Relaxed structures from a DFT study of these cases:
- the reaction O-H* + Ru(dmbd)(CO)3 → O-Ru(CO)3(dmbd·H)* (Ru(dmbd)(CO)3 = tricarbonyl(2,3-dimethylbutadiene)ruthenium) at a full inhibitor layer of (dimethylamino)trimethylsilane (bound by SiMe3(NMe2) + H* → SiC3H9* + C2H7N; 2.8 per nm²), less one molecule per cell, on amorphous SiO2 with 4.1 OH per nm²
- tricarbonyl(2,3-dimethylbutadiene)ruthenium adsorbed on a full inhibitor layer of (dimethylamino)trimethylsilane (bound by SiMe3(NMe2) + H* → SiC3H9* + C2H7N; 2.8 per nm²), less one molecule per cell, on amorphous SiO2 with 4.1 OH per nm²
- the reaction Ru(dmbd)(CO)3 → Ru(dmbd)(CO)2* + CO (Ru(dmbd)(CO)3 = tricarbonyl(2,3-dimethylbutadiene)ruthenium) at a full inhibitor layer of (dimethylamino)trimethylsilane (bound by SiMe3(NMe2) + H* → SiC3H9* + C2H7N; 2.8 per nm²), less one molecule per cell, on amorphous SiO2 with 4.1 OH per nm²
- tricarbonyl(2,3-dimethylbutadiene)ruthenium adsorbed on a full inhibitor layer of (dimethylamino)trimethylsilane (bound by SiMe3(NMe2) + H* → SiC3H9* + C2H7N; 2.8 per nm²) on amorphous SiO2 with 4.1 OH per nm²
- the reaction O-H* + Ru(dmbd)(CO)3 → O-Ru(CO)3(dmbd·H)* (Ru(dmbd)(CO)3 = tricarbonyl(2,3-dimethylbutadiene)ruthenium) at a full inhibitor layer of (dimethylamino)trimethylsilane (bound by SiMe3(NMe2) + H* → SiC3H9* + C2H7N; 2.8 per nm²) on amorphous SiO2 with 4.1 OH per nm²

They can include metastable forms and reference structures, such as a clean host or a free molecule. Learned potentials proposed many of the starting structures, and made any amorphous part.

A slab (C21H54O63RuSi33), relaxed in r2SCAN+rVV10 with the first 34 atoms held:
172
Lattice="12.0481 0 0 -0.1842 12.0409 0 0 0 30" pbc="T T F"
H 6.495 8.504 6
H 1.397 2.37 6.221
H 5.891 4.253 6.189
H 11.44 11.547 6.236
O 0.269 11.591 6.618
O 0.771 2.226 6.933
O 8.161 3.645 7.092
H 10.633 4.226 7.212
Si 6.606 3.958 7.436
Si 6.571 8.685 7.449
Si 0.771 0.764 7.654
O 7.192 10.182 7.744
H 2.94 4.14 7.884
Si 9.444 3.98 8.027
O 5.941 2.668 8.148
O 7.549 7.546 8.092
O 5.076 8.57 8.086
O 2.237 0.405 8.21
O 6.488 5.182 8.481
O 9.145 0.083 8.704
O 11.695 0.874 8.784
O 9.067 5.368 8.81
O 3.884 10.753 8.875
O 9.703 2.679 8.951
Si 7.654 6.183 8.968
Si 7.948 10.878 9.001
Si 3.326 0.06 9.346
Si 10.2 1.178 9.301
Si 4.285 9.267 9.312
O 8.806 9.659 9.647
O 2.968 8.441 9.835
O 6.863 11.426 10.101
O 5.329 9.28 10.562
O 2.308 11.819 10.685
Si 3.007 4.299 9.328
O 3.019 5.895 9.454
O 4.471 1.163 9.662
Si 5.356 2.518 9.657
O 4.372 3.744 9.989
O 1.795 3.601 10.151
O 7.3 6.456 10.516
Si 2.853 7.018 10.572
O 6.543 2.645 10.76
O 10.333 1.099 10.909
Si 9.21 9.491 11.215
O 1.41 6.771 11.276
O 10.681 10.048 11.513
O 11.747 3.256 11.575
O 4.143 7.028 11.574
Si 1.315 3.314 11.675
O 9.02 7.971 11.705
Si 7.108 11.482 11.718
O 9.044 3.182 11.763
Si 10.451 2.363 11.933
Si 7.689 7.078 11.942
Si 4.981 8.392 11.911
Si 7.597 2.469 11.973
Si 2.001 0.294 12.129
O 7.891 0.885 12.074
O 8.195 10.373 12.097
O 1.995 1.927 12.214
O 0.308 11.859 12.378
O 6.421 7.96 12.523
O 1.733 4.571 12.643
Si 1.184 6.109 12.749
Si 11.386 10.661 12.833
O 5.902 11.224 12.771
O 4.006 9.237 12.877
O 8.008 5.956 13.043
O 2.748 11.596 13.234
O 10.686 1.861 13.441
O 7.05 2.882 13.444
O 11.734 6.08 13.368
O 0.217 9.413 13.379
O 1.941 7.207 13.695
Si 3.363 10.269 13.943
O 10.334 11.321 13.902
Si 1.137 8.485 14.343
Si 5.916 11.332 14.414
Si 10.188 0.773 14.528
Si 8.336 6.159 14.631
H 6.663 7.618 14.73
O 6.062 0.854 14.801
O 8.634 1.152 14.821
Si 7.234 1.959 14.782
H 4.109 3.003 14.78
H 4.812 4.625 14.751
O 9.725 6.993 14.756
Si 11.258 6.521 14.884
O 2.292 9.481 14.871
H 1.918 0.829 15.015
O 4.516 10.737 14.951
O 7.114 10.539 15.127
O 7.101 6.98 15.305
C 4.363 3.867 15.398
O 8.629 4.8 15.414
O 0.107 7.806 15.386
H 1.425 2.392 15.657
H 7.941 4.193 15.74
H 3.429 4.277 15.791
O 10.931 0.93 15.935
C 1.669 1.363 15.934
O 11.509 5.332 15.924
H -0.137 10.319 15.892
O 6.972 2.895 16.08
H 9.729 9.548 16.112
H 2.572 1.379 16.547
Si 0.243 0.55 16.807
Si 5.523 3.419 16.781
H 8.789 8.215 16.764
Si 7.454 10.277 16.752
C 0.213 10.742 16.833
C 9 9.275 16.877
H 5.752 8.476 16.98
H 1.245 10.423 16.975
H 6.349 5.719 17.224
H 8.801 0.365 17.34
H 4.706 1.128 17.323
H 10.248 3.035 17.432
H 7.056 0.541 17.534
H 1.52 3.677 17.509
C 6.009 9.388 17.523
Si 11.549 5.152 17.576
H 5.117 10.016 17.577
H 11.651 10.304 17.622
H 1.943 5.382 17.654
C 7.707 11.891 17.651
C 5.95 4.896 17.821
C 4.857 2.062 17.869
H 9.257 4.405 17.922
H 9.46 9.434 17.855
C 1.242 4.614 17.993
C 10.232 3.931 18.056
H 11.859 7.578 18.067
H 3.893 2.369 18.288
H 5.043 5.256 18.316
H 10.176 7.094 18.272
H 2.251 8.905 18.258
C 11.209 6.776 18.423
H 6.279 9.098 18.543
C 0.053 1.128 18.563
H 6.674 4.641 18.599
H 2.572 10.825 18.645
H 5.531 1.863 18.706
H 0.162 2.201 18.697
H 7.802 11.67 18.719
H 11.128 0.83 18.962
H 10.323 3.627 19.101
H 1.375 4.49 19.072
H 2.203 7.278 19.067
C 2.469 8.326 19.147
H 0.816 0.63 19.171
H 11.366 6.672 19.501
C 2.904 10.932 19.671
H 5.319 7.341 19.82
C 3.625 8.627 19.946
H 3 11.963 19.997
O 10.988 10.078 20.079
C 3.856 10.006 20.222
C 0.022 9.858 20.387
H 5.852 10.703 20.429
C 4.48 7.526 20.498
H 3.908 6.6 20.564
Ru 1.817 9.47 20.917
C 4.99 10.494 21.07
H 4.886 7.75 21.483
H 4.723 11.428 21.565
H 5.3 9.777 21.828
C 1.426 7.88 21.899
O 1.214 6.893 22.442
C 1.876 10.579 22.472
O 1.946 11.266 23.387

A slab (C21H54O63RuSi33), relaxed in r2SCAN+rVV10 with the first 34 atoms held:
172
Lattice="12.0481 0 0 -0.1842 12.0409 0 0 0 30" pbc="T T F"
H 6.495 8.504 6
H 1.397 2.37 6.221
H 5.891 4.253 6.189
H 11.44 11.547 6.236
O 0.269 11.591 6.618
O 0.771 2.226 6.933
O 8.161 3.645 7.092
H 10.633 4.226 7.212
Si 6.606 3.958 7.436
Si 6.571 8.685 7.449
Si 0.771 0.764 7.654
O 7.192 10.182 7.744
H 2.94 4.14 7.884
Si 9.444 3.98 8.027
O 5.941 2.668 8.148
O 7.549 7.546 8.092
O 5.076 8.57 8.086
O 2.237 0.405 8.21
O 6.488 5.182 8.481
O 9.145 0.083 8.704
O 11.695 0.874 8.784
O 9.067 5.368 8.81
O 3.884 10.753 8.875
O 9.703 2.679 8.951
Si 7.654 6.183 8.968
Si 7.948 10.878 9.001
Si 3.326 0.06 9.346
Si 10.2 1.178 9.301
Si 4.285 9.267 9.312
O 8.806 9.659 9.647
O 2.968 8.441 9.835
O 6.863 11.426 10.101
O 5.329 9.28 10.562
O 2.308 11.819 10.685
Si 3.012 4.297 9.328
O 3.03 5.893 9.453
O 4.472 1.161 9.662
Si 5.359 2.516 9.658
O 4.376 3.741 9.991
O 1.799 3.598 10.149
O 7.293 6.451 10.515
Si 2.857 7.017 10.569
O 6.549 2.64 10.757
O 10.337 1.096 10.909
Si 9.208 9.488 11.215
O 1.412 6.763 11.264
O 10.682 10.032 11.522
O 11.749 3.254 11.574
O 4.142 7.032 11.576
Si 1.317 3.308 11.672
O 9.017 7.967 11.696
Si 7.108 11.483 11.72
O 9.052 3.181 11.759
Si 10.457 2.359 11.934
Si 7.683 7.081 11.937
Si 4.979 8.397 11.912
Si 7.605 2.468 11.969
Si 1.995 0.285 12.13
O 7.9 0.883 12.075
O 8.19 10.369 12.096
O 1.987 1.918 12.211
O 0.306 11.839 12.382
O 6.422 7.969 12.517
O 1.74 4.565 12.639
Si 1.19 6.103 12.738
Si 11.381 10.646 12.846
O 5.9 11.24 12.775
O 4.012 9.244 12.881
O 8.002 5.97 13.049
O 2.738 11.591 13.24
O 10.691 1.858 13.444
O 7.065 2.889 13.438
O 11.739 6.076 13.355
O 0.199 9.399 13.416
O 1.947 7.201 13.681
O 10.321 11.318 13.896
Si 3.361 10.269 13.951
Si 1.142 8.465 14.354
Si 5.906 11.356 14.419
Si 10.194 0.769 14.532
Si 8.337 6.229 14.626
H 4.921 4.844 14.74
O 9.743 7.039 14.731
H 6.725 7.762 14.71
O 6.062 0.88 14.804
O 8.645 1.168 14.838
Si 7.242 1.977 14.783
H 4.151 3.252 14.759
Si 11.256 6.505 14.869
O 2.299 9.462 14.873
H 1.953 1.01 14.996
O 4.508 10.757 14.956
O 7.101 10.566 15.137
O 7.134 7.104 15.282
C 4.448 4.098 15.385
O 8.605 4.89 15.447
O 0.139 7.754 15.407
H 1.343 2.533 15.645
H 7.929 4.236 15.703
H 3.534 4.542 15.79
O 10.958 0.891 15.932
C 1.662 1.522 15.915
O 11.429 5.277 15.88
H 0.057 10.315 15.984
O 6.989 2.942 16.059
H 9.21 8.642 16.327
H 9.871 10.268 16.325
H 2.556 1.599 16.536
Si 0.302 0.613 16.797
Si 5.584 3.574 16.76
C 9.16 9.609 16.822
Si 7.474 10.349 16.763
C 0.399 10.82 16.886
H 6.067 8.321 17.039
H 1.453 10.586 17.032
H 10.211 2.803 17.234
H 6.546 5.828 17.223
H 4.626 1.351 17.309
H 8.494 0.59 17.369
Si 11.223 5.071 17.518
C 6.165 9.282 17.544
H 5.192 9.78 17.534
H 6.741 0.478 17.573
H 1.38 3.943 17.667
H 9.035 4.01 17.743
H 11.881 10.399 17.719
C 7.495 11.974 17.677
C 4.824 2.279 17.847
C 6.115 5.014 17.806
C 10.06 3.667 17.881
H 9.45 6.739 17.914
H 9.484 9.484 17.858
H 1.513 5.673 17.993
H 11.037 7.517 17.975
H 2.82 7.969 18.123
H 3.87 2.637 18.248
C 0.901 4.785 18.172
C 10.484 6.617 18.248
H 5.231 5.405 18.318
C 0.099 1.186 18.555
H 6.831 4.708 18.572
H 6.426 9.09 18.589
H 5.468 2.044 18.697
H 0.163 2.262 18.692
H 1.035 8.58 18.684
H 7.624 11.758 18.742
H 4.44 7.509 18.8
O 3.222 11.621 18.807
H 10.168 3.338 18.917
H 11.193 0.845 18.964
C 3.4 7.725 19.007
H 0.895 0.722 19.145
H 0.91 4.583 19.247
H 10.469 6.554 19.34
C 3.123 10.721 19.511
C 0.964 8.563 19.765
C 2.798 7.011 20.1
H 0.05 9.001 20.152
H 3.275 4.947 20.302
C 1.504 7.455 20.503
Ru 2.913 9.167 20.595
H 4.607 6.031 20.686
C 3.53 5.897 20.784
H 0.198 5.973 21.3
C 4.667 9.09 21.35
C 0.755 6.849 21.65
H 3.287 5.811 21.842
O 5.731 9.011 21.768
H 0.029 7.557 22.049
C 2.155 9.964 22.16
H 1.404 6.525 22.462
O 1.665 10.429 23.086

A slab (C21H54O63RuSi33), relaxed in r2SCAN+rVV10 with the first 34 atoms held:
172
Lattice="12.0481 0 0 -0.1842 12.0409 0 0 0 30" pbc="T T F"
H 6.495 8.504 6
H 1.397 2.37 6.221
H 5.891 4.253 6.189
H 11.44 11.547 6.236
O 0.269 11.591 6.618
O 0.771 2.226 6.933
O 8.161 3.645 7.092
H 10.633 4.226 7.212
Si 6.606 3.958 7.436
Si 6.571 8.685 7.449
Si 0.771 0.764 7.654
O 7.192 10.182 7.744
H 2.94 4.14 7.884
Si 9.444 3.98 8.027
O 5.941 2.668 8.148
O 7.549 7.546 8.092
O 5.076 8.57 8.086
O 2.237 0.405 8.21
O 6.488 5.182 8.481
O 9.145 0.083 8.704
O 11.695 0.874 8.784
O 9.067 5.368 8.81
O 3.884 10.753 8.875
O 9.703 2.679 8.951
Si 7.654 6.183 8.968
Si 7.948 10.878 9.001
Si 3.326 0.06 9.346
Si 10.2 1.178 9.301
Si 4.285 9.267 9.312
O 8.806 9.659 9.647
O 2.968 8.441 9.835
O 6.863 11.426 10.101
O 5.329 9.28 10.562
O 2.308 11.819 10.685
Si 3.007 4.299 9.328
O 3.017 5.895 9.455
O 4.471 1.163 9.663
Si 5.356 2.518 9.658
O 4.372 3.744 9.988
O 1.795 3.6 10.15
O 7.299 6.458 10.515
Si 2.852 7.019 10.573
O 6.542 2.645 10.762
O 10.334 1.1 10.909
Si 9.21 9.491 11.215
O 1.411 6.771 11.278
O 10.681 10.048 11.511
O 11.747 3.257 11.575
O 4.143 7.028 11.574
Si 1.315 3.314 11.675
O 9.02 7.972 11.705
Si 7.108 11.481 11.718
O 9.044 3.182 11.765
Si 10.452 2.364 11.933
Si 7.689 7.078 11.942
Si 4.982 8.392 11.911
Si 7.596 2.468 11.975
Si 2.001 0.295 12.128
O 7.893 0.884 12.073
O 8.195 10.372 12.097
O 1.994 1.927 12.214
O 0.308 11.859 12.376
O 6.421 7.957 12.524
O 1.735 4.57 12.643
Si 1.186 6.108 12.752
Si 11.388 10.659 12.831
O 5.902 11.225 12.772
O 4.007 9.237 12.878
O 8.011 5.952 13.037
O 2.748 11.597 13.233
O 10.687 1.86 13.439
O 7.051 2.877 13.447
O 11.737 6.076 13.373
O 0.221 9.411 13.372
O 1.942 7.206 13.698
Si 3.362 10.27 13.943
O 10.337 11.318 13.901
Si 1.137 8.486 14.342
Si 5.917 11.329 14.415
Si 10.193 0.771 14.526
Si 8.344 6.14 14.626
H 6.654 7.576 14.743
O 6.066 0.85 14.808
O 8.639 1.145 14.821
Si 7.239 1.954 14.785
H 4.112 3.036 14.821
H 4.833 4.651 14.794
O 9.726 6.985 14.757
Si 11.261 6.52 14.888
O 2.29 9.484 14.871
H 1.928 0.805 15.035
O 4.514 10.738 14.952
O 7.112 10.53 15.127
O 7.103 6.942 15.312
C 4.383 3.894 15.442
O 8.652 4.773 15.389
O 0.104 7.811 15.384
H 1.474 2.368 15.704
H 7.966 4.174 15.735
H 3.458 4.311 15.848
O 10.941 0.93 15.931
O 11.521 5.338 15.933
H 11.886 10.305 15.902
C 1.688 1.327 15.963
O 6.987 2.889 16.086
H 9.72 9.525 16.115
H 2.586 1.306 16.582
Si 0.239 0.534 16.816
Si 5.552 3.421 16.807
H 8.774 8.195 16.766
Si 7.447 10.261 16.751
C 0.189 10.724 16.843
C 8.989 9.255 16.878
H 5.763 8.448 16.982
H 1.217 10.392 16.989
H 8.791 0.353 17.329
H 4.72 1.132 17.334
H 6.394 5.711 17.268
H 10.241 3.055 17.441
H 7.048 0.519 17.548
H 1.525 3.678 17.512
C 6 9.371 17.515
H 5.101 9.989 17.547
Si 11.559 5.16 17.585
H 11.62 10.293 17.63
H 1.953 5.38 17.694
C 7.703 11.874 17.652
C 4.877 2.061 17.886
H 9.26 4.434 17.926
C 6.011 4.879 17.861
H 9.447 9.413 17.858
C 1.245 4.608 18.009
C 10.23 3.952 18.063
H 11.897 7.582 18.072
H 3.915 2.373 18.305
H 10.208 7.121 18.278
H 2.246 8.861 18.31
H 5.122 5.23 18.394
C 11.237 6.789 18.43
H 6.259 9.098 18.542
C 0.034 1.121 18.568
H 6.759 4.606 18.609
H 2.57 10.801 18.591
H 5.548 1.852 18.723
H 0.142 2.196 18.693
H 7.816 11.651 18.719
H 11.104 0.828 18.958
H 10.315 3.649 19.109
H 1.364 4.463 19.087
H 0.789 0.628 19.188
H 2.216 7.28 19.207
C 2.477 8.332 19.228
H 11.392 6.686 19.508
C 2.907 10.964 19.608
H 5.323 7.375 19.876
H 3.002 12.01 19.878
C 3.645 8.679 19.992
O 10.997 10.073 20.105
C 3.873 10.072 20.195
H 5.873 10.776 20.331
C 0.039 9.893 20.413
C 4.518 7.612 20.579
H 3.947 6.696 20.734
Ru 1.848 9.564 20.944
C 5.018 10.61 20.996
H 4.759 11.574 21.433
H 4.972 7.899 21.526
H 5.339 9.943 21.794
C 1.494 8.034 22.031
C 1.917 10.77 22.427
O 1.304 7.083 22.642
O 1.992 11.52 23.29

A slab (C12H44O60Si33), relaxed in r2SCAN+rVV10 with the first 34 atoms held:
149
Lattice="12.0481 0 0 -0.1842 12.0409 0 0 0 27.5" pbc="T T F"
H 6.495 8.504 6
H 1.397 2.37 6.221
H 5.891 4.253 6.189
H 11.44 11.547 6.235
O 0.269 11.591 6.618
O 0.771 2.226 6.933
O 8.161 3.645 7.092
H 10.633 4.226 7.212
Si 6.606 3.958 7.436
Si 6.571 8.685 7.449
Si 0.771 0.764 7.654
O 7.192 10.182 7.743
H 2.94 4.14 7.884
Si 9.444 3.98 8.027
O 5.941 2.668 8.148
O 7.549 7.546 8.092
O 5.076 8.57 8.086
O 2.237 0.405 8.21
O 6.488 5.182 8.481
O 9.145 0.083 8.704
O 11.695 0.874 8.784
O 9.067 5.368 8.81
O 3.884 10.753 8.875
O 9.703 2.679 8.951
Si 7.654 6.183 8.968
Si 7.948 10.878 9
Si 3.326 0.06 9.347
Si 10.2 1.178 9.301
Si 4.285 9.267 9.312
O 8.806 9.659 9.647
O 2.968 8.441 9.835
O 6.863 11.426 10.101
O 5.329 9.28 10.562
O 2.308 11.819 10.685
Si 3.008 4.298 9.329
O 3.022 5.894 9.455
O 4.472 1.162 9.663
Si 5.358 2.517 9.658
O 4.372 3.742 9.99
O 1.795 3.605 10.154
O 7.299 6.458 10.515
Si 2.856 7.018 10.572
O 6.545 2.644 10.762
O 10.333 1.096 10.909
Si 9.212 9.49 11.213
O 1.414 6.773 11.276
O 10.683 10.049 11.504
O 11.747 3.25 11.582
O 4.145 7.029 11.574
Si 1.315 3.315 11.678
O 9.022 7.971 11.704
Si 7.109 11.477 11.719
O 9.048 3.175 11.77
Si 10.454 2.354 11.94
Si 7.689 7.08 11.941
Si 4.982 8.394 11.913
Si 7.599 2.465 11.975
Si 2.001 0.297 12.127
O 7.891 0.88 12.075
O 8.199 10.371 12.097
O 1.998 1.929 12.215
O 0.308 11.864 12.377
O 6.423 7.963 12.523
O 1.727 4.573 12.647
Si 1.183 6.113 12.748
Si 11.392 10.657 12.825
O 5.907 11.215 12.775
O 4.004 9.234 12.881
O 8.005 5.956 13.041
O 2.751 11.596 13.227
O 10.691 1.846 13.446
O 7.057 2.873 13.448
O 11.727 6.095 13.354
O 0.229 9.41 13.356
O 1.94 7.204 13.701
Si 3.358 10.271 13.943
O 10.341 11.303 13.902
Si 1.136 8.489 14.337
Si 5.915 11.324 14.419
Si 10.196 0.753 14.532
Si 8.333 6.158 14.629
H 6.66 7.616 14.74
O 6.071 0.846 14.806
O 8.643 1.134 14.825
Si 7.246 1.949 14.784
H 4.145 3.054 14.778
H 4.858 4.673 14.766
O 9.718 7 14.756
Si 11.252 6.533 14.871
O 2.28 9.493 14.873
H 1.875 0.705 14.999
O 4.508 10.742 14.952
O 7.099 10.521 15.146
O 7.094 6.969 15.307
C 4.403 3.911 15.405
O 8.637 4.8 15.407
O 0.094 7.823 15.375
H 1.467 2.299 15.62
H 7.957 4.184 15.734
H 3.471 4.322 15.801
O 10.939 0.889 15.942
C 1.679 1.267 15.913
O 11.521 5.342 15.904
O 6.994 2.887 16.082
H -0.116 10.206 16.091
H 9.686 9.511 16.183
H 2.601 1.257 16.496
Si 0.245 0.524 16.831
Si 5.554 3.433 16.785
H 8.716 8.186 16.815
Si 7.406 10.267 16.78
C 8.939 9.245 16.932
H 5.687 8.493 16.993
C 0.198 10.72 16.998
H 1.223 10.415 17.219
H 4.722 1.147 17.288
H 6.422 5.71 17.253
H 8.799 0.33 17.357
H 10.219 3.086 17.425
H 1.55 3.684 17.41
H 7.057 0.561 17.508
C 5.937 9.406 17.537
Si 11.585 5.162 17.555
H 5.052 10.045 17.553
H 1.973 5.38 17.662
C 7.684 11.889 17.659
C 4.857 2.074 17.849
C 6.023 4.883 17.843
H 11.604 10.358 17.803
H 9.277 4.486 17.926
C 1.271 4.591 17.948
H 9.38 9.399 17.92
C 10.237 3.981 18.051
H -0.013 7.549 18.101
H 3.883 2.378 18.243
H 10.311 7.192 18.176
H 5.14 5.251 18.375
C 11.303 6.797 18.401
C 0.066 1.198 18.555
H 0.149 2.279 18.626
H 6.765 4.597 18.593
H 6.169 9.123 18.568
H 5.508 1.867 18.702
H 7.743 11.687 18.733
H 11.153 0.903 18.983
H 1.401 4.405 19.017
H 10.327 3.672 19.095
H 0.852 0.758 19.176
H 11.369 6.669 19.485

A slab (C21H54O63RuSi33), relaxed in r2SCAN+rVV10 with the first 34 atoms held:
172
Lattice="12.0481 0 0 -0.1842 12.0409 0 0 0 30" pbc="T T F"
H 6.495 8.504 6
H 1.397 2.37 6.221
H 5.891 4.253 6.189
H 11.44 11.547 6.236
O 0.269 11.591 6.618
O 0.771 2.226 6.933
O 8.161 3.645 7.092
H 10.633 4.226 7.212
Si 6.606 3.958 7.436
Si 6.571 8.685 7.449
Si 0.771 0.764 7.654
O 7.192 10.182 7.744
H 2.94 4.14 7.884
Si 9.444 3.98 8.027
O 5.941 2.668 8.148
O 7.549 7.546 8.092
O 5.076 8.57 8.086
O 2.237 0.405 8.21
O 6.488 5.182 8.481
O 9.145 0.083 8.704
O 11.695 0.874 8.784
O 9.067 5.368 8.81
O 3.884 10.753 8.875
O 9.703 2.679 8.951
Si 7.654 6.183 8.968
Si 7.948 10.878 9.001
Si 3.326 0.06 9.346
Si 10.2 1.178 9.301
Si 4.285 9.267 9.312
O 8.806 9.659 9.647
O 2.968 8.441 9.835
O 6.863 11.426 10.101
O 5.329 9.28 10.562
O 2.308 11.819 10.685
Si 3.027 4.3 9.325
O 3.067 5.895 9.456
Si 5.359 2.504 9.646
O 4.474 1.154 9.661
O 4.378 3.725 10.005
O 1.791 3.615 10.12
O 7.352 6.396 10.555
Si 2.866 7.019 10.567
O 6.593 2.601 10.69
O 10.362 1.119 10.911
O 1.412 6.761 11.246
Si 9.204 9.468 11.207
O 10.664 10.073 11.464
O 11.778 3.285 11.608
O 4.13 7.044 11.597
O 9.079 3.187 11.743
Si 1.348 3.334 11.655
O 9.053 7.942 11.664
Si 7.123 11.476 11.714
Si 10.488 2.377 11.944
Si 7.638 2.455 11.903
Si 4.994 8.398 11.923
Si 7.726 7.055 11.992
Si 1.971 0.309 12.111
O 7.94 0.872 12.072
O 8.165 10.326 12.094
O 2.005 1.938 12.175
O 0.256 11.934 12.342
O 6.435 7.949 12.498
O 1.84 4.587 12.599
Si 1.243 6.11 12.728
Si 11.328 10.731 12.78
O 5.91 11.26 12.769
O 4.033 9.266 12.896
O 8.073 6.052 13.213
O 2.687 11.604 13.232
O 7.013 2.927 13.312
O 0.207 9.528 13.343
H 4.388 2.901 13.379
O 11.838 5.954 13.42
O 10.691 1.894 13.472
O 1.918 7.285 13.65
O 10.199 11.376 13.776
Si 3.34 10.296 13.938
H 5.309 5.487 14.266
Si 1.087 8.558 14.288
C 3.981 2.726 14.376
H 2.989 3.187 14.393
Si 5.903 11.379 14.404
Si 10.099 0.789 14.502
H 3.857 1.659 14.532
H 7.84 8.817 14.532
O 8.576 8.201 14.62
Si 7.166 2.112 14.708
Si 8.465 6.583 14.743
O 6.123 0.892 14.794
O 8.609 1.393 14.856
O 2.258 9.515 14.867
O 4.477 10.839 14.931
H 3.703 5.587 14.992
Si 11.547 6.343 14.993
C 4.756 5.389 15.206
O 9.981 6.141 15.158
O 7.064 10.552 15.167
O 0.002 7.886 15.277
H 1.661 0.988 15.422
Si 4.92 3.611 15.707
O 6.603 3.195 15.814
O 10.762 0.669 15.94
O 7.537 5.984 15.878
H 5.135 6.14 15.89
H 1.107 2.513 16.121
O 0.342 5.463 16.054
O 10.507 3.407 16.349
C 1.351 1.474 16.354
H 0.026 10.224 16.375
C 9.435 3.763 16.487
H 9.579 9.84 16.612
H 5.578 8.449 16.711
H 2.796 7.277 16.806
Si 7.167 10.332 16.847
H 2.209 1.456 17.023
Si 11.962 0.543 17.059
H 4.251 1.881 17.233
H 8.71 8.414 17.154
C 4.323 2.966 17.349
Ru 7.825 4.575 17.336
H 3.335 5.681 17.32
C 8.773 9.497 17.263
H 4.765 9.909 17.269
C 0.178 10.795 17.291
H 8.192 0.558 17.367
C 5.684 9.328 17.353
H 6.422 0.534 17.455
C 2.633 6.482 17.538
H 3.341 3.336 17.643
Si 0.865 5.913 17.583
H 1.225 10.678 17.582
H 6.268 6.587 17.699
C 7.143 12.003 17.67
H 10.895 7.398 17.853
H 0.36 8.273 17.974
H 11.607 10.333 18.061
H 5.02 3.155 18.162
H 1.128 3.523 18.242
H 5.32 5.149 18.153
C 11.912 7.342 18.242
H 9.04 9.729 18.298
C 6.213 5.728 18.366
H 5.776 8.977 18.382
H 2.895 6.886 18.522
H 10.904 2.195 18.61
C 8.908 5.382 18.554
C 11.281 1.176 18.672
C 7.661 3.27 18.665
C 0.717 4.427 18.693
H 7.198 11.871 18.754
H 10.457 0.529 18.986
H 11.727 4.224 18.958
H 7.653 7.703 19.163
H 11.847 7.288 19.331
O 9.619 5.751 19.374
H -0.01 1.147 19.461
O 7.553 2.54 19.542
H 4.101 4.5 19.638
H 1.259 4.614 19.625
C 6.302 6.136 19.785
C 7.176 7.34 20.072
H 6.585 8.164 20.482
H 5.127 3.443 20.606
C 4.637 4.424 20.583
C 5.611 5.548 20.787
H 7.969 7.127 20.791
H 3.895 4.419 21.384
C 5.731 5.986 22.216
H 6.544 6.684 22.394
H 4.801 6.458 22.556
H 5.882 5.117 22.866
